Relaxed structures from a DFT study of an O vacancy in amorphous In-Ga oxide (In:Ga = 2:1)

They can include metastable forms and reference structures, such as a clean host or a free molecule. Learned potentials proposed many of the starting structures, and made any amorphous part.

A periodic cell (Ga24In48O107, charge +2), relaxed in HSE06:
179
Lattice="13.2524 0 0 0 13.2524 0 0 0 13.2524" pbc="T T T"
O 9.937 6.788 0.094
Ga 4.417 7.157 0.052
O 6.55 10.93 0.242
O 13.157 0.925 0.251
O 10.474 2.45 0.57
O 12.034 4.661 0.614
Ga 0.585 5.24 0.625
Ga 12.291 2.69 0.693
Ga 10.217 4.973 0.73
O 4.909 8.841 0.695
In 3.855 0.045 0.785
O 1.827 3.892 0.797
O 3.165 11.325 0.88
O 9.38 9.609 1.007
O 0.259 11.07 1.032
O 7.304 6.824 1.163
Ga 12.663 12.724 1.328
O 4.461 5.947 1.41
O 2.608 1.542 1.502
In 3.715 3.878 1.531
O 10.837 12.819 1.452
O 8.054 12.881 1.459
In 9.121 7.702 1.819
In 9.401 1.229 1.896
O 7.523 2.511 1.872
Ga 1.824 10.771 2.029
In 9.501 11.369 2.039
O 0.961 6.052 2.203
O 2.432 8.962 2.333
In 6.371 11.459 2.268
O 12.93 2.688 2.439
O 9.596 5.383 2.418
Ga 5.961 6.503 2.389
O 5.142 13.189 2.377
O 11.579 7.785 2.763
In 0.635 7.929 2.884
O 13.217 13.113 3.021
In 1.321 1.469 3.205
O 4.632 3.095 3.16
In 6.119 1.587 3.333
Ga 4.075 9.059 3.365
O 7.959 10.759 3.4
O 10.018 2.71 3.548
In 8.244 4.161 3.533
O 5.592 7.936 3.475
O 4.897 10.67 3.488
O 6.366 5.184 3.623
O 2.176 11.476 3.629
O 8.903 7.783 3.843
O 10.761 10.86 3.782
Ga 11.829 3.026 3.893
Ga 11.509 9.21 3.948
In 1.058 4.996 4.045
O 0.062 9.58 4.012
O 9.581 0.137 4.06
In 10.702 6.259 4.093
In 3.959 12.439 4.228
O 12.192 4.776 4.305
O 3.27 5.507 4.332
Ga 4.812 4.463 4.426
O 2.759 0.827 4.544
In 11.829 12.713 4.529
O 7.566 2.468 4.622
O 1.415 3.109 4.684
O 5.802 0.081 4.78
O 0.842 6.966 4.873
In 7.216 8.301 4.879
O 12.13 1.549 4.988
Ga 9.214 1.72 4.993
In 8.998 11.509 5.035
O 3.381 8.852 5.128
O 9.303 5.143 5.179
In 1.401 10.573 5.34
O 11.227 8.014 5.42
In 2.778 6.955 5.769
In 2.938 2.335 5.942
O 4.694 3.475 5.928
O 0.071 12.088 5.952
O 6.248 9.474 6.222
O 8.791 9.729 6.224
O 3.144 11.545 6.196
O 7.01 6.603 6.26
O 10.646 12.091 6.315
Ga 8.665 5.865 6.707
In 13.026 7.719 6.665
O 8.009 12.301 6.711
In 6.12 0.163 6.756
O 9.669 1.734 6.765
Ga 10.162 8.711 6.829
In 4.343 9.919 6.756
In 12.834 1.544 6.889
O 1.297 9.086 6.936
O 4.175 1.068 7.238
O 1.464 5.79 7.286
Ga 7.336 10.584 7.321
O 4.041 6.586 7.366
Ga 9.758 -0.001 7.504
O 1.546 1.474 7.497
O 12.206 3.425 7.476
O 5.605 11.573 7.64
Ga 5.846 6.442 7.68
O 9.282 7.364 7.69
O 11.723 9.284 7.653
In 12.366 11.706 7.75
In 2.723 12.878 7.749
O 12.042 6.311 7.84
O 6.866 1.681 7.853
In 5.188 2.943 7.941
Ga 13.199 4.908 7.938
O 9.268 4.82 8.134
O 11.642 0.461 8.159
O 3.178 3.728 8.275
O 6.241 4.735 8.27
In 10.354 3.01 8.407
Ga 2.885 5.617 8.572
O 1.149 11.609 8.659
O 3.873 9.652 8.78
In 1.732 9.535 8.997
O 6.137 7.55 9.105
O 7.396 10.134 9.091
O 9.041 13.181 9.183
In 10.492 6.213 9.35
O 11.165 11.146 9.342
In 1.799 2.62 9.391
O 2.257 7.523 9.546
O 0.642 4.358 9.566
Ga 11.523 9.383 9.571
In 7.68 4.523 9.682
In 8.028 8.275 9.741
In 5.391 11.087 9.667
O 3.554 12.634 9.694
In 7.422 1.122 9.786
O 8.767 2.76 9.8
O 10.193 8.24 10.041
O 5.497 2.365 10.077
O 3.914 5.676 10.141
O 13.223 9.067 10.181
O 0.808 1.063 10.344
O 11.057 3.957 10.321
In 4.385 7.779 10.259
O 8.517 6.279 10.461
In 10.369 12.482 10.626
O 6.251 12.77 10.627
In 1.632 12.39 10.705
O 12.047 6.331 10.808
In 4.453 0.809 11.021
O 2.991 2.691 11.126
In 4.618 4.056 11.138
Ga 12.747 4.531 11.072
O 10.961 1.081 11.223
In 1.111 7.36 11.281
O 5.029 9.767 11.287
O 1.903 10.413 11.403
O 6.681 4.391 11.549
O 12.839 12.232 11.531
Ga 12.709 0.921 11.61
In 9.79 2.729 11.724
O 7.936 8.86 11.883
O 8.022 1.455 12.027
O 5.784 7.194 12.036
O 11.075 9.74 11.985
O 9.038 11.735 12.013
O 13.07 2.916 12.14
O 0.85 5.499 12.105
O 2.759 0.238 12.234
In 11.375 7.678 12.211
O 3.056 7.796 12.218
In 13.149 10.284 12.29
In 7.658 6.12 12.416
Ga 9.297 9.992 12.452
In 7.267 12.745 12.634
Ga 6.271 9.247 12.665
In 3.418 9.877 12.714
In 1.834 2.145 12.815
O 5.514 0.762 12.918
O 8.902 4.344 12.867
O 0.035 8.24 12.899
In 6.764 2.719 13.132
O 4.827 3.458 13.154

A periodic cell (Ga24In48O107, charge +2), relaxed in r2SCAN:
179
Lattice="13.2524 0 0 0 13.2524 0 0 0 13.2524" pbc="T T T"
O 9.885 6.726 0.065
Ga 4.395 7.154 0.062
O 13.169 0.946 0.22
O 6.564 10.928 0.22
O 10.472 2.513 0.59
O 12.028 4.686 0.555
Ga 0.591 5.229 0.62
Ga 12.302 2.709 0.685
Ga 10.187 4.897 0.745
O 4.917 8.835 0.731
In 3.901 0.103 0.768
O 1.796 3.875 0.851
O 3.188 11.412 0.861
O 9.371 9.605 0.98
O 0.248 11.098 0.987
O 7.309 6.863 1.168
Ga 12.658 12.757 1.296
O 4.464 5.934 1.409
O 10.835 12.843 1.413
O 2.638 1.575 1.512
O 8.061 12.868 1.465
In 3.706 3.858 1.565
In 9.168 7.7 1.833
In 9.409 1.236 1.916
O 7.549 2.523 1.901
Ga 1.829 10.867 1.99
In 9.526 11.357 2.03
O 0.918 6.149 2.141
In 0.445 8.13 2.111
O 2.45 9.042 2.081
In 6.399 11.482 2.261
O 12.917 2.69 2.43
O 9.604 5.36 2.427
Ga 5.968 6.511 2.383
O 5.163 13.225 2.38
O 11.432 7.817 2.624
O 0.003 13.113 2.978
In 1.33 1.508 3.22
O 4.655 3.104 3.19
Ga 4.066 9.085 3.201
In 6.137 1.598 3.363
O 4.9 10.684 3.437
O 7.972 10.699 3.4
O 5.558 7.945 3.458
O 10.042 2.702 3.584
In 8.254 4.159 3.566
O 6.39 5.207 3.628
O 2.186 11.516 3.601
O 0.137 9.519 3.69
O 10.802 10.838 3.754
Ga 11.858 3.025 3.916
O 8.893 7.729 3.866
Ga 11.593 9.188 3.887
O 9.59 0.123 4.039
In 1.05 5.122 4.008
In 10.7 6.264 4.1
In 3.965 12.46 4.224
O 12.191 4.788 4.299
O 3.303 5.566 4.286
Ga 4.825 4.507 4.428
In 11.894 12.663 4.504
O 2.757 0.855 4.581
O 1.448 3.201 4.623
O 7.58 2.458 4.676
O 5.85 0.037 4.775
In 7.207 8.338 4.833
O 0.822 6.984 4.929
O 12.232 1.516 4.969
Ga 9.229 1.693 5.005
O 3.334 8.946 4.994
In 9.021 11.492 5.022
O 9.322 5.13 5.214
In 1.462 10.392 5.209
O 11.278 8.033 5.379
In 2.766 7.042 5.698
In 2.923 2.414 5.949
O 4.728 3.5 5.918
O 0.084 11.857 5.869
O 6.997 6.632 6.237
O 6.263 9.488 6.213
O 8.818 9.729 6.235
O 3.138 11.538 6.155
O 10.677 12.066 6.286
Ga 8.647 5.904 6.707
In 13.07 7.615 6.689
In 4.352 9.94 6.716
O 8.05 12.308 6.723
In 6.149 0.179 6.758
O 9.752 1.69 6.762
Ga 10.202 8.699 6.804
In 12.794 1.502 6.929
O 1.358 9.021 6.922
O 4.193 1.088 7.226
O 1.408 5.796 7.324
O 4.008 6.635 7.323
Ga 7.357 10.591 7.325
O 1.537 1.462 7.476
O 12.173 3.391 7.497
Ga 9.795 13.199 7.517
Ga 5.818 6.473 7.643
O 5.621 11.582 7.631
O 9.285 7.395 7.71
O 11.782 9.204 7.677
In 12.385 11.579 7.696
In 2.728 12.876 7.698
O 6.92 1.708 7.841
In 5.202 2.947 7.926
O 11.987 6.258 7.873
Ga 13.172 4.872 7.963
O 9.21 4.836 8.129
O 11.688 0.328 8.188
O 3.155 3.734 8.194
O 6.201 4.766 8.246
In 10.291 3.042 8.376
Ga 2.87 5.63 8.529
O 1.15 11.581 8.657
O 3.897 9.649 8.762
In 1.751 9.533 8.981
O 6.137 7.552 9.089
O 7.411 10.145 9.099
O 9.085 13.188 9.201
O 11.128 11.071 9.303
In 1.811 2.618 9.358
In 10.5 6.166 9.414
O 0.633 4.34 9.586
O 2.244 7.548 9.555
Ga 11.533 9.33 9.593
In 7.626 4.543 9.674
In 8.047 8.264 9.699
In 5.387 11.083 9.663
O 3.557 12.639 9.665
In 7.45 1.119 9.784
O 8.761 2.791 9.808
O 5.516 2.397 10.063
O 3.897 5.689 10.098
O 10.218 8.192 10.111
O 0.808 1.066 10.312
O 11.037 4.086 10.332
In 4.38 7.799 10.25
O 13.227 9.068 10.296
O 8.515 6.275 10.464
In 10.474 12.484 10.614
O 6.259 12.773 10.613
In 1.638 12.405 10.683
O 12.17 6.406 10.865
In 4.468 0.826 10.994
O 2.99 2.714 11.101
In 4.602 4.087 11.148
Ga 12.772 4.558 11.098
O 10.971 1.154 11.168
In 1.09 7.347 11.292
O 5.004 9.77 11.302
O 1.895 10.445 11.44
O 12.754 12.265 11.478
Ga 12.714 0.974 11.578
O 6.651 4.438 11.556
In 9.779 2.758 11.722
O 7.936 8.846 11.865
O 8.041 1.466 12.03
O 5.758 7.216 12.033
O 11.091 9.736 12.022
O 9.08 11.753 11.99
O 13.074 2.936 12.122
O 0.945 5.472 12.111
O 2.764 0.266 12.213
O 3.014 7.803 12.249
In 11.342 7.675 12.266
In 13.137 10.32 12.265
In 7.669 6.166 12.427
Ga 9.283 10.004 12.43
In 7.293 12.751 12.618
Ga 6.269 9.239 12.662
In 1.853 2.164 12.811
In 3.402 9.879 12.777
O 5.551 0.791 12.895
O 8.822 4.309 12.898
In 6.791 2.769 13.141
O 4.804 3.435 13.161
O 0.023 8.245 13.155

A periodic cell (Ga24In48O107, charge +2), relaxed in HSE06:
179
Lattice="13.2524 0 0 0 13.2524 0 0 0 13.2524" pbc="T T T"
O 9.906 6.764 0.088
Ga 4.418 7.167 0.066
O 13.165 0.937 0.224
O 6.55 10.966 0.213
O 10.463 2.455 0.56
O 12.013 4.666 0.576
Ga 0.576 5.207 0.642
Ga 12.278 2.69 0.68
Ga 10.187 4.948 0.738
O 4.951 8.849 0.694
In 3.901 0.099 0.758
O 1.822 3.887 0.83
O 3.199 11.405 0.848
O 9.339 9.626 0.985
O 0.267 11.1 0.997
O 7.314 6.838 1.159
Ga 12.67 12.753 1.315
O 4.475 5.944 1.41
O 10.85 12.831 1.439
O 8.08 12.879 1.431
O 2.63 1.565 1.487
In 3.725 3.883 1.534
In 9.148 7.724 1.831
In 9.405 1.232 1.909
O 7.53 2.509 1.877
Ga 1.854 10.854 1.985
In 9.533 11.369 2.034
In 0.463 8.127 2.103
O 2.469 9.034 2.108
O 0.887 6.141 2.163
In 6.402 11.5 2.252
O 12.914 2.684 2.417
O 9.593 5.358 2.427
Ga 5.977 6.507 2.386
O 5.168 13.23 2.363
O 11.409 7.818 2.635
O 0.007 13.129 2.994
In 1.335 1.523 3.192
O 4.647 3.122 3.165
Ga 4.065 9.092 3.244
In 6.124 1.614 3.345
O 4.904 10.694 3.429
O 7.983 10.772 3.385
O 5.558 7.944 3.453
O 10.041 2.704 3.568
In 8.253 4.168 3.568
O 6.381 5.202 3.635
O 2.194 11.481 3.608
O 0.149 9.468 3.701
O 10.816 10.838 3.76
Ga 11.855 3.024 3.899
O 8.849 7.732 3.852
Ga 11.6 9.185 3.89
O 9.6 0.131 4.04
In 1.043 5.121 4.033
In 10.699 6.267 4.079
In 3.957 12.46 4.212
O 12.184 4.787 4.277
O 3.291 5.574 4.314
Ga 4.803 4.504 4.425
O 2.755 0.854 4.536
In 11.899 12.673 4.511
O 7.588 2.462 4.641
O 1.457 3.198 4.61
O 5.811 0.08 4.764
In 7.18 8.29 4.854
O 12.212 1.529 4.979
Ga 9.235 1.701 4.991
O 0.825 6.941 5.009
O 3.344 8.932 5.031
In 9.039 11.496 5.018
O 9.323 5.153 5.202
In 1.46 10.385 5.219
O 11.27 8.032 5.38
In 2.764 7.034 5.736
In 2.923 2.373 5.926
O 4.698 3.493 5.914
O 0.061 11.816 5.861
O 6.266 9.492 6.195
O 8.827 9.743 6.233
O 3.136 11.547 6.153
O 7.002 6.613 6.261
O 10.676 12.086 6.283
In 6.145 0.165 6.734
Ga 8.669 5.908 6.707
In 13.047 7.636 6.707
In 4.366 9.967 6.709
O 8.045 12.309 6.695
O 9.736 1.717 6.758
Ga 10.197 8.706 6.802
In 12.797 1.544 6.923
O 1.337 9.024 6.936
O 4.185 1.068 7.201
O 4.024 6.586 7.326
Ga 7.367 10.591 7.305
O 1.441 5.77 7.394
O 1.532 1.458 7.472
O 12.173 3.414 7.51
Ga 9.8 13.226 7.497
O 5.636 11.586 7.619
Ga 5.828 6.447 7.666
O 9.293 7.394 7.695
O 11.766 9.214 7.68
In 12.389 11.606 7.698
In 2.73 12.872 7.705
O 6.898 1.678 7.835
In 5.205 2.918 7.91
O 12.011 6.276 7.909
Ga 13.182 4.884 8.007
O 9.219 4.85 8.139
O 11.697 0.35 8.152
O 3.176 3.67 8.222
O 6.193 4.739 8.275
In 10.297 3.062 8.377
Ga 2.929 5.538 8.507
O 3.902 9.688 8.729
O 1.155 11.585 8.66
In 1.764 9.551 8.984
O 6.129 7.543 9.098
O 7.398 10.128 9.074
O 9.085 13.191 9.177
O 11.174 11.09 9.319
In 1.804 2.599 9.38
In 10.493 6.188 9.426
O 0.616 4.3 9.615
O 2.287 7.637 9.635
Ga 11.537 9.336 9.593
In 5.397 11.077 9.643
In 7.643 4.537 9.676
In 8.033 8.27 9.715
O 3.547 12.649 9.662
In 7.447 1.113 9.768
O 8.762 2.784 9.79
O 5.502 2.372 10.051
O 3.873 5.666 10.105
O 10.197 8.219 10.09
O 0.81 1.06 10.334
O 11.026 4.077 10.335
In 4.384 7.775 10.263
O 13.22 9.064 10.315
O 8.498 6.282 10.468
In 10.454 12.492 10.595
O 6.261 12.766 10.597
In 1.641 12.405 10.692
O 12.122 6.4 10.876
In 4.471 0.81 10.989
O 2.987 2.713 11.111
In 4.614 4.063 11.128
Ga 12.753 4.559 11.112
O 10.973 1.142 11.161
In 1.114 7.376 11.326
O 5.004 9.765 11.282
O 6.665 4.401 11.544
O 1.889 10.459 11.46
O 12.772 12.26 11.489
Ga 12.708 0.956 11.591
In 9.776 2.748 11.715
O 7.923 8.876 11.86
O 8.028 1.467 12.001
O 5.744 7.173 12.012
O 11.093 9.722 12.047
O 9.079 11.747 11.964
O 13.072 2.935 12.14
O 0.885 5.515 12.136
O 2.776 0.269 12.208
In 11.368 7.681 12.283
O 3.011 7.811 12.305
In 13.136 10.331 12.274
In 7.641 6.132 12.422
Ga 9.289 10.008 12.432
Ga 6.274 9.286 12.649
In 7.303 12.755 12.604
In 1.849 2.161 12.807
In 3.414 9.882 12.76
O 5.547 0.782 12.881
O 8.863 4.329 12.875
In 6.772 2.728 13.131
O 4.822 3.453 13.147
O 0.028 8.264 13.175

A periodic cell (Ga24In48O107, charge +2), relaxed in r2SCAN:
179
Lattice="13.2524 0 0 0 13.2524 0 0 0 13.2524" pbc="T T T"
O 4.812 3.436 0
O 9.859 6.805 0.046
O 13.12 0.841 0.095
O 6.538 10.856 0.22
O 10.506 2.256 0.537
Ga 12.266 2.725 0.661
Ga 10.223 5.057 0.724
O 11.78 11.331 0.689
In 4.049 0.292 0.798
O 12.068 4.709 0.755
Ga 0.613 5.353 0.773
O 9.447 9.589 0.8
O 1.084 10.162 0.9
Ga 3.123 7.266 0.977
O 3.278 11.665 1.048
O 7.373 6.784 1.242
O 2.616 1.825 1.28
O 8.357 12.785 1.262
Ga 12.449 12.897 1.307
O 4.31 5.965 1.475
In 3.645 3.878 1.605
O 1.368 6.868 1.612
O 3.689 8.879 1.642
In 0.116 8.509 1.77
O 7.563 2.57 1.933
O 1.599 4.285 1.929
In 9.157 7.806 1.851
In 9.925 11.314 1.866
In 9.34 1.271 2.092
Ga 1.773 11.365 2.095
In 6.682 11.564 2.232
Ga 5.886 6.568 2.301
O 5.381 0.019 2.367
O 12.824 2.34 2.364
O 9.667 5.402 2.431
O 11.038 13.192 2.491
O 11.441 7.863 2.585
O 0.57 12.735 2.594
In 1.401 1.588 3.087
O 4.596 3.05 3.23
O 8.288 10.706 3.192
O 5.751 8.027 3.409
Ga 4.301 9.28 3.36
In 6.223 1.672 3.458
In 8.236 4.325 3.539
O 6.324 5.251 3.556
O 2.679 10.836 3.557
O 5.359 10.754 3.643
O 10.029 2.713 3.691
O 0.21 9.447 3.703
O 10.933 10.78 3.769
Ga 11.863 2.913 3.862
O 8.974 7.717 3.89
In 1.223 4.999 3.972
Ga 11.668 9.128 3.972
O 8.698 0.359 4.068
O 12.311 4.689 4.081
In 10.801 6.204 4.078
In 4.118 12.36 4.204
O 2.742 0.651 4.343
O 3.343 5.55 4.339
In 12.096 12.55 4.34
Ga 4.858 4.481 4.438
O 1.517 3.057 4.666
O 12.454 1.373 4.815
O 7.46 2.821 4.775
O 5.685 0.285 4.903
In 7.265 8.222 4.886
In 9.045 11.594 4.893
O 0.867 6.802 4.967
Ga 9.003 1.866 5.097
O 3.529 8.83 5.067
O 9.378 5.162 5.213
In 1.586 10.205 5.221
O 11.335 7.913 5.372
O 0.185 11.716 5.731
In 3.072 2.175 5.777
In 2.795 6.976 5.793
O 4.697 3.481 5.938
O 10.729 12.255 6.037
O 3.209 11.491 6.113
O 8.934 9.812 6.177
O 6.98 6.553 6.299
O 6.375 9.399 6.29
O 9.806 1.766 6.737
Ga 8.666 5.87 6.719
In 13.109 7.521 6.708
In 4.456 9.903 6.744
O 8.104 12.312 6.686
In 6.198 0.166 6.828
In 12.86 1.495 6.822
Ga 10.235 8.686 6.752
O 1.468 8.865 6.905
O 4.198 1.074 7.265
Ga 7.466 10.591 7.3
O 4.039 6.643 7.425
Ga 9.843 13.235 7.391
O 1.588 1.412 7.453
O 12.25 3.341 7.505
O 1.456 5.835 7.478
O 9.256 7.418 7.645
O 11.852 9.177 7.566
In 12.426 11.541 7.554
O 5.686 11.564 7.62
In 2.772 12.795 7.667
O 6.939 1.754 7.837
O 12.005 6.153 7.843
Ga 5.835 6.506 7.77
In 5.21 2.992 7.94
Ga 13.248 4.822 8.017
O 11.766 0.284 8.074
O 9.253 4.818 8.143
O 6.232 4.784 8.332
In 10.357 3.007 8.425
O 3.264 3.831 8.371
O 1.168 11.542 8.561
Ga 2.934 5.721 8.705
O 3.888 9.737 8.739
In 1.802 9.455 8.979
O 11.021 11.044 9.035
O 9.122 0.022 9.075
O 7.45 10.133 9.07
In 1.905 2.587 9.293
O 6.114 7.547 9.259
In 10.567 6.059 9.389
Ga 11.571 9.371 9.529
O 0.685 4.263 9.643
In 8.099 8.231 9.613
O 3.571 12.63 9.627
In 7.662 4.553 9.743
O 2.37 7.522 9.727
In 5.387 11.028 9.656
In 7.49 1.149 9.777
O 8.797 2.818 9.832
O 10.313 8.082 9.951
O 5.581 2.389 10.096
O 0.023 8.986 10.092
O 11.108 4.053 10.347
O 3.971 5.687 10.293
In 10.503 12.464 10.412
O 0.926 1.119 10.487
O 8.566 6.277 10.516
In 1.654 12.344 10.593
O 6.301 12.737 10.578
In 4.425 7.711 10.679
O 12.256 6.338 10.88
In 4.531 0.772 10.954
O 10.978 1.186 10.962
O 3.058 2.652 11.089
Ga 12.859 4.539 11.147
In 4.638 4.034 11.227
O 12.718 12.234 11.211
In 1.017 7.371 11.354
O 4.838 9.861 11.431
Ga 12.642 0.862 11.498
O 1.769 10.47 11.457
O 6.676 4.479 11.649
O 11.061 9.812 11.598
O 8.037 9.005 11.661
In 9.806 2.724 11.756
O 9.131 11.858 11.861
O 8.046 1.497 11.997
In 11.14 7.714 12.006
O 2.892 0.129 12.197
O 13.128 2.974 12.227
O 1.041 5.417 12.261
O 5.879 7.532 12.29
Ga 9.355 10.118 12.29
Ga 6.362 9.319 12.449
In 12.985 10.436 12.372
In 7.629 6.237 12.468
O 2.866 7.901 12.488
In 1.791 1.912 12.558
In 7.358 12.755 12.566
O 5.65 0.828 12.859
O 8.931 4.309 12.917
O 12.957 8.26 12.915
In 3.147 10.029 12.98
In 6.831 2.788 13.173

A periodic cell (Ga24In48O107, charge +2), relaxed in HSE06:
179
Lattice="13.2524 0 0 0 13.2524 0 0 0 13.2524" pbc="T T T"
O 13.112 0.844 0.099
O 9.883 6.825 0.066
O 6.542 10.867 0.206
O 10.505 2.251 0.534
Ga 12.261 2.724 0.663
Ga 10.233 5.073 0.729
O 11.76 11.364 0.692
In 4.046 0.274 0.785
O 12.073 4.707 0.769
Ga 0.618 5.345 0.776
O 9.431 9.606 0.811
O 1.051 10.163 0.937
Ga 3.114 7.265 1.001
O 3.254 11.661 1.036
O 7.38 6.761 1.238
O 8.368 12.793 1.239
O 2.624 1.82 1.259
Ga 12.442 12.915 1.325
O 4.309 5.966 1.484
In 3.654 3.875 1.588
O 1.356 6.866 1.613
O 3.663 8.88 1.66
In 9.146 7.818 1.844
In 0.114 8.498 1.783
O 7.55 2.542 1.903
O 1.624 4.299 1.934
In 9.922 11.329 1.873
In 9.334 1.276 2.087
Ga 1.765 11.368 2.104
In 6.683 11.578 2.211
O 5.383 0.025 2.346
Ga 5.892 6.558 2.298
O 12.836 2.342 2.364
O 9.669 5.393 2.439
O 11.037 13.203 2.509
O 11.439 7.867 2.595
O 0.573 12.748 2.59
In 1.418 1.593 3.06
O 4.613 3.069 3.208
O 8.289 10.761 3.186
In 6.22 1.678 3.438
O 5.745 8.021 3.398
Ga 4.301 9.278 3.362
In 8.24 4.352 3.564
O 6.324 5.258 3.573
O 2.664 10.85 3.569
O 5.341 10.767 3.597
O 10.036 2.721 3.687
O 0.215 9.404 3.725
O 10.942 10.785 3.766
Ga 11.87 2.911 3.858
O 8.94 7.729 3.87
In 1.233 4.981 3.987
Ga 11.668 9.133 3.978
O 8.708 0.37 4.062
O 12.315 4.689 4.074
In 10.809 6.205 4.066
In 4.119 12.364 4.19
O 2.763 0.661 4.303
Ga 4.848 4.476 4.439
O 3.338 5.547 4.368
In 12.075 12.567 4.36
O 7.47 2.823 4.742
O 1.531 3.039 4.651
O 12.438 1.383 4.838
O 5.681 0.294 4.882
In 7.238 8.191 4.882
In 9.039 11.608 4.893
O 0.873 6.753 5.017
Ga 9.012 1.873 5.081
O 3.535 8.832 5.073
O 9.377 5.204 5.215
In 1.578 10.212 5.222
O 11.323 7.912 5.37
O 0.153 11.692 5.729
In 3.074 2.149 5.762
In 2.795 6.982 5.807
O 4.685 3.462 5.93
O 10.71 12.275 6.027
O 3.204 11.508 6.104
O 6.379 9.437 6.233
O 8.951 9.839 6.185
O 6.983 6.562 6.325
O 9.782 1.787 6.741
Ga 8.678 5.9 6.733
In 13.094 7.517 6.711
In 4.47 9.936 6.715
O 8.092 12.321 6.672
In 6.187 0.161 6.803
In 12.863 1.517 6.833
Ga 10.233 8.698 6.753
O 1.454 8.854 6.889
O 4.185 1.059 7.242
Ga 7.471 10.594 7.279
Ga 9.841 0.004 7.379
O 4.043 6.615 7.424
O 1.581 1.407 7.465
O 12.244 3.352 7.513
O 1.461 5.833 7.535
O 11.847 9.174 7.565
O 5.691 11.572 7.612
In 12.436 11.553 7.566
O 9.248 7.445 7.651
In 2.775 12.786 7.676
O 6.906 1.731 7.838
Ga 5.833 6.488 7.791
In 5.204 2.981 7.932
O 12.01 6.159 7.865
O 11.769 0.284 8.045
Ga 13.247 4.827 8.047
O 9.259 4.847 8.156
In 10.348 3.041 8.412
O 3.275 3.807 8.396
O 6.232 4.765 8.35
O 1.174 11.531 8.564
Ga 2.956 5.696 8.71
O 3.874 9.786 8.686
In 1.815 9.432 8.945
O 7.424 10.105 9.038
O 9.126 0.018 9.065
O 11.071 11.043 9.06
In 1.906 2.572 9.305
O 6.11 7.533 9.273
In 10.576 6.063 9.415
Ga 11.594 9.354 9.527
In 8.094 8.229 9.621
In 5.393 11.013 9.636
O 3.553 12.636 9.629
O 0.671 4.224 9.654
In 7.489 1.144 9.761
O 8.796 2.818 9.816
In 7.669 4.553 9.751
O 2.417 7.552 9.767
O 10.321 8.079 9.962
O 5.569 2.364 10.092
O 0.05 8.95 10.056
O 11.105 4.055 10.344
O 3.972 5.667 10.308
In 10.498 12.468 10.402
O 0.925 1.105 10.507
O 8.552 6.28 10.524
In 1.648 12.328 10.596
O 6.301 12.727 10.562
In 4.439 7.678 10.716
In 4.534 0.75 10.948
O 12.252 6.332 10.895
O 10.977 1.174 10.982
O 3.054 2.64 11.091
In 4.644 4.004 11.21
Ga 12.863 4.537 11.158
O 12.719 12.226 11.221
In 1.031 7.39 11.362
O 4.837 9.849 11.415
Ga 12.638 0.84 11.51
O 1.736 10.487 11.509
O 6.684 4.453 11.65
O 8.042 9.04 11.64
O 11.076 9.793 11.619
In 9.8 2.718 11.751
O 9.137 11.852 11.841
O 8.035 1.498 11.975
In 11.162 7.711 12.017
O 2.901 0.128 12.192
O 13.148 2.986 12.251
O 1.031 5.443 12.264
O 5.91 7.54 12.29
Ga 9.371 10.12 12.295
Ga 6.371 9.334 12.425
In 12.971 10.454 12.412
In 1.79 1.895 12.547
In 7.626 6.204 12.473
O 2.875 7.903 12.514
In 7.37 12.75 12.548
O 5.647 0.804 12.847
O 8.975 4.328 12.892
O 12.97 8.271 12.917
In 3.129 10.019 12.989
In 6.803 2.744 13.164
O 4.814 3.441 13.241
